Relaxed structures: I4/mmm TaNi2(001) on Pm-3m ZrRh3(100)

8 cells of TaNi2(001) on 5 of ZrRh3(100), with [110] along [012]; the film is strained by −1.1% and −1.1% in the plane and +0.9% along its normal. The learned potential PET-MAD placed the film on the substrate, for up to three pairs of terminations. DFT then relaxed up to 6 Å on each side of the interface, with the rest of the substrate held and the rest of the film rigid, and the same atoms of each slab alone.

The interface (48 Ni, 45 Rh, 24 Ta and 15 Zr atoms), relaxed in r2SCAN+rVV10:
132
Lattice="3.9219 7.8438 0 -7.8438 3.9219 0 0 0 35.84" pbc="T T F"
Rh -1.961 1.96 6.969
Zr -7.843 3.921 7.043
Zr -3.921 3.921 7.043
Zr 0.001 3.921 7.043
Rh -5.883 5.882 6.969
Rh -1.961 5.882 6.969
Rh 1.961 5.882 6.969
Zr -3.921 7.843 7.043
Zr 0.001 7.843 7.043
Rh -1.961 9.804 6.969
Rh -0.001 1.96 8.886
Rh -5.884 3.922 8.887
Rh -1.962 3.921 8.887
Rh 1.96 3.922 8.887
Rh -3.923 5.882 8.886
Rh -0.001 5.882 8.886
Rh -1.962 7.843 8.887
Rh 1.96 7.843 8.887
Rh -3.923 9.804 8.886
Rh -0.001 9.804 8.886
Zr -0.002 0.001 10.871
Rh -1.961 1.961 10.852
Zr -3.924 3.923 10.871
Zr -0.002 3.923 10.871
Rh -5.883 5.883 10.852
Rh -1.961 5.883 10.852
Rh 1.961 5.883 10.852
Zr -3.924 7.845 10.871
Zr -0.002 7.845 10.871
Rh -1.961 9.805 10.852
Rh -3.911 1.963 12.811
Rh -0.001 1.951 12.827
Rh -5.873 3.922 12.827
Rh -1.962 3.923 12.801
Rh 1.949 3.923 12.827
Rh -3.923 5.894 12.826
Rh -0.012 5.882 12.811
Rh 1.962 7.833 12.811
Rh -1.963 7.856 12.811
Rh -3.923 9.806 12.801
Rh -1.972 1.964 14.756
Zr -3.887 3.945 14.752
Zr -0.038 3.901 14.752
Rh -5.884 5.884 14.81
Rh -1.951 5.882 14.757
Rh 1.962 5.894 14.757
Zr -0.001 7.845 14.76
Zr -3.945 7.881 14.752
Rh -1.964 9.795 14.757
Zr -3.901 11.73 14.753
Rh -1.962 3.923 16.693
Rh -3.923 9.805 16.693
Rh 0.052 1.713 16.787
Rh 1.711 3.871 16.787
Rh -5.634 3.977 16.788
Rh 0.27 5.976 16.815
Rh -3.975 6.134 16.788
Rh -1.87 7.576 16.813
Rh 1.869 8.116 16.815
Rh -0.271 9.715 16.814
Ni -2.582 2.262 18.499
Ni -0.284 3.265 18.511
Ni -7.187 3.64 18.511
Ni -3.64 4.582 18.511
Ni -1.344 5.585 18.497
Ni 2.259 6.503 18.498
Ni -4.582 8.128 18.512
Ni -2.261 9.187 18.499
Ta -0.001 7.845 18.825
Ta -5.884 5.884 18.899
Ta -0.994 0.962 19.692
Ta -4.883 2.93 19.692
Ta 0.959 4.916 19.692
Ta -2.931 6.885 19.692
Ta -1.962 3.924 20.161
Ta -3.923 9.807 20.161
Ni 0.252 2.795 20.945
Ni -6.716 4.176 20.945
Ni -4.176 5.052 20.946
Ni -5.052 7.593 20.946
Ni -3.066 1.715 20.962
Ni -0.858 6.133 20.961
Ni 1.712 6.988 20.962
Ni -1.714 8.703 20.962
Ni -0.973 0.977 22.301
Ni -4.9 2.951 22.301
Ni 0.974 4.895 22.3
Ni -2.951 6.869 22.301
Ni -1.963 3.923 22.477
Ni -5.885 5.884 22.48
Ni -0.002 7.845 22.477
Ni -3.924 9.806 22.477
Ta -2.943 1.962 23.689
Ta -0.002 2.943 23.689
Ta -6.865 3.923 23.689
Ta -3.923 4.904 23.689
Ta -0.982 5.884 23.689
Ta 1.959 6.864 23.689
Ta -4.904 7.845 23.689
Ta -1.962 8.825 23.689
Ni -0.984 0.982 25.002
Ni -4.906 2.943 25.002
Ni -1.964 3.923 25.002
Ni 0.977 4.904 25.002
Ni -5.886 5.884 25.002
Ni -2.945 6.865 25.002
Ni -0.003 7.845 25.002
Ni -3.925 9.806 25.002
Ni -2.945 1.963 26.274
Ni -0.004 2.944 26.274
Ni -6.867 3.924 26.274
Ni -3.926 4.905 26.274
Ni -0.984 5.885 26.274
Ni 1.957 6.865 26.274
Ni -4.906 7.846 26.274
Ni -1.965 8.826 26.274
Ta -0.987 0.978 27.644
Ta -4.909 2.939 27.644
Ta -1.967 3.92 27.644
Ta 0.974 4.9 27.644
Ta -5.889 5.881 27.644
Ta -2.948 6.861 27.644
Ta -0.007 7.842 27.644
Ta -3.928 9.803 27.644
Ni -2.949 1.96 28.895
Ni -0.007 2.941 28.895
Ni -6.87 3.921 28.895
Ni -3.929 4.901 28.895
Ni -0.988 5.882 28.895
Ni 1.954 6.862 28.895
Ni -4.91 7.843 28.895
Ni -1.968 8.823 28.895

The strained slab of I4/mmm TaNi2(001) alone (48 Ni and 24 Ta atoms), relaxed in r2SCAN+rVV10:
72
Lattice="3.9219 7.8438 0 -7.8438 3.9219 0 0 0 24" pbc="T T F"
Ni -2.941 1.962 6.783
Ni -0.002 2.941 6.783
Ni -6.865 3.92 6.782
Ni -3.921 4.901 6.783
Ni -0.982 5.881 6.783
Ni 1.962 6.862 6.783
Ni -4.902 7.845 6.783
Ni -1.963 8.824 6.782
Ta -0.981 0.98 8.067
Ta -4.902 2.941 8.067
Ta -1.961 3.921 8.068
Ta 0.981 4.902 8.067
Ta -5.883 5.882 8.066
Ta -2.942 6.863 8.067
Ta 0 7.843 8.065
Ta -3.922 9.804 8.068
Ni -2.942 1.959 9.397
Ni 0.001 2.94 9.397
Ni -6.863 3.922 9.397
Ni -3.923 4.902 9.397
Ni -0.98 5.883 9.397
Ni 1.96 6.863 9.397
Ni -4.903 7.842 9.397
Ni -1.96 8.823 9.397
Ni -0.981 0.98 10.666
Ni -4.902 2.941 10.666
Ni -1.961 3.921 10.666
Ni 0.981 4.902 10.666
Ni -5.884 5.882 10.666
Ni -2.942 6.863 10.666
Ni -0.001 7.842 10.666
Ni -3.922 9.804 10.666
Ta -2.942 1.96 12.003
Ta 0 2.94 12.003
Ta -6.863 3.921 12.003
Ta -3.922 4.901 12.003
Ta -0.981 5.882 12.003
Ta 1.961 6.862 12.003
Ta -4.902 7.843 12.003
Ta -1.961 8.823 12.003
Ni -0.982 0.98 13.317
Ni -4.904 2.941 13.317
Ni -1.963 3.921 13.317
Ni 0.978 4.902 13.317
Ni -5.885 5.882 13.317
Ni -2.943 6.863 13.317
Ni -0.002 7.843 13.317
Ni -3.924 9.804 13.317
Ni -2.944 1.961 14.589
Ni -0.002 2.941 14.589
Ni -6.866 3.922 14.589
Ni -3.924 4.902 14.589
Ni -0.983 5.883 14.589
Ni 1.959 6.863 14.589
Ni -4.905 7.844 14.589
Ni -1.963 8.824 14.589
Ta -0.986 0.976 15.958
Ta -4.907 2.937 15.958
Ta -1.966 3.918 15.958
Ta 0.976 4.898 15.958
Ta -5.888 5.879 15.958
Ta -2.946 6.859 15.958
Ta -0.005 7.84 15.958
Ta -3.927 9.8 15.958
Ni -2.947 1.958 17.209
Ni -0.006 2.938 17.209
Ni -6.869 3.919 17.209
Ni -3.928 4.899 17.209
Ni -0.986 5.88 17.209
Ni 1.955 6.86 17.209
Ni -4.908 7.841 17.209
Ni -1.967 8.821 17.209

The interface (48 Ni, 45 Rh, 24 Ta and 15 Zr atoms), relaxed in r2SCAN+rVV10:
132
Lattice="3.9219 7.8438 0 -7.8438 3.9219 0 0 0 35.84" pbc="T T F"
Rh -3.92 1.96 6.902
Rh 0.002 1.96 6.902
Rh -5.881 3.916 6.902
Rh -1.959 3.916 6.902
Rh -3.92 5.882 6.902
Rh 0.002 5.882 6.902
Rh -5.881 7.838 6.902
Rh -1.959 7.838 6.902
Rh 1.963 7.838 6.902
Rh -3.92 9.804 6.902
Zr 0.001 0.001 8.749
Rh -1.961 1.96 8.723
Zr -3.921 3.923 8.749
Zr 0.001 3.923 8.749
Rh -5.883 5.881 8.723
Rh -1.961 5.881 8.723
Rh 1.961 5.881 8.723
Zr -3.921 7.845 8.749
Zr 0.001 7.845 8.749
Rh -1.961 9.803 8.723
Rh 0.001 1.96 10.693
Rh -5.883 3.919 10.694
Rh -1.961 3.919 10.694
Rh -3.921 5.881 10.693
Rh 0.001 5.881 10.693
Rh -5.883 7.841 10.694
Rh -1.961 7.841 10.694
Rh 1.961 7.841 10.694
Rh -3.921 9.803 10.693
Rh 0.001 9.803 10.693
Rh -1.96 1.959 12.627
Rh -5.887 5.875 12.638
Rh -1.954 5.875 12.638
Rh 1.956 5.886 12.638
Rh -1.955 9.809 12.638
Zr -3.916 3.924 12.656
Zr 0.004 3.914 12.656
Zr -3.921 7.842 12.655
Zr -0.003 7.848 12.656
Zr 3.917 7.838 12.656
Rh -0.021 1.928 14.611
Rh -3.897 1.989 14.611
Rh -5.882 3.92 14.6
Rh -1.929 3.897 14.611
Rh -3.918 5.89 14.623
Rh 0.001 5.881 14.6
Rh -5.872 7.839 14.623
Rh -1.969 7.844 14.622
Rh 1.932 7.864 14.611
Rh -3.924 9.793 14.622
Zr 0.128 3.894 16.493
Zr -3.894 4.045 16.494
Zr -3.92 7.842 16.532
Zr -0.124 7.868 16.495
Zr -3.947 11.637 16.494
Rh -1.958 1.959 16.623
Rh -5.975 5.801 16.59
Rh -1.882 5.788 16.586
Rh 1.882 5.974 16.588
Rh -1.866 9.882 16.585
Ni -0.171 1.307 18.509
Ni -3.741 2.608 18.509
Ni -1.305 3.743 18.51
Ni 1.316 8.016 18.509
Ni 2.189 4.722 18.59
Ni -4.716 6.1 18.59
Ni -2.174 7.035 18.592
Ni -3.109 9.581 18.592
Ta -5.877 3.919 19.345
Ta 0.007 5.879 19.346
Ta 0.983 2.981 19.778
Ta -2.978 4.893 19.78
Ta 2.992 6.865 19.779
Ta -0.968 8.777 19.781
Ta -1.955 1.958 20.047
Ta -3.915 7.84 20.099
Ni 0.176 0.916 21.053
Ni -4.085 3 21.053
Ni -0.911 4.088 21.053
Ni 1.821 4.999 21.087
Ni -4.996 5.732 21.087
Ni -1.807 6.759 21.088
Ni 0.927 7.671 21.054
Ni -2.834 9.948 21.088
Ni -1.954 1.957 22.449
Ni 0.972 2.954 22.384
Ni -2.95 4.883 22.385
Ni 2.965 6.875 22.385
Ni -0.957 8.804 22.385
Ni -5.876 3.919 22.477
Ni 0.008 5.879 22.477
Ni -3.915 7.84 22.476
Ta 0.007 0.977 23.74
Ta -3.915 2.938 23.74
Ta -0.973 3.918 23.74
Ta 1.968 4.899 23.74
Ta -4.895 5.879 23.74
Ta -1.954 6.86 23.74
Ta 0.988 7.84 23.74
Ta -2.934 9.801 23.74
Ni -1.956 1.958 25.054
Ni 0.986 2.938 25.054
Ni -5.878 3.918 25.054
Ni -2.936 4.899 25.054
Ni 0.005 5.88 25.054
Ni 2.947 6.86 25.054
Ni -3.916 7.84 25.054
Ni -0.975 8.821 25.054
Ni 0.005 0.978 26.326
Ni -3.917 2.939 26.326
Ni -0.976 3.919 26.326
Ni 1.966 4.9 26.326
Ni -4.897 5.88 26.326
Ni -1.956 6.861 26.326
Ni 0.985 7.841 26.326
Ni -2.936 9.802 26.326
Ta -1.959 1.954 27.695
Ta 0.983 2.935 27.695
Ta -5.88 3.915 27.695
Ta -2.939 4.895 27.695
Ta 0.002 5.876 27.695
Ta 2.944 6.856 27.695
Ta -3.919 7.837 27.695
Ta -0.978 8.817 27.695
Ni 0.002 0.975 28.946
Ni -3.92 2.936 28.946
Ni -0.979 3.916 28.946
Ni 1.963 4.897 28.946
Ni -4.901 5.877 28.946
Ni -1.959 6.858 28.946
Ni 0.982 7.838 28.946
Ni -2.94 9.799 28.946
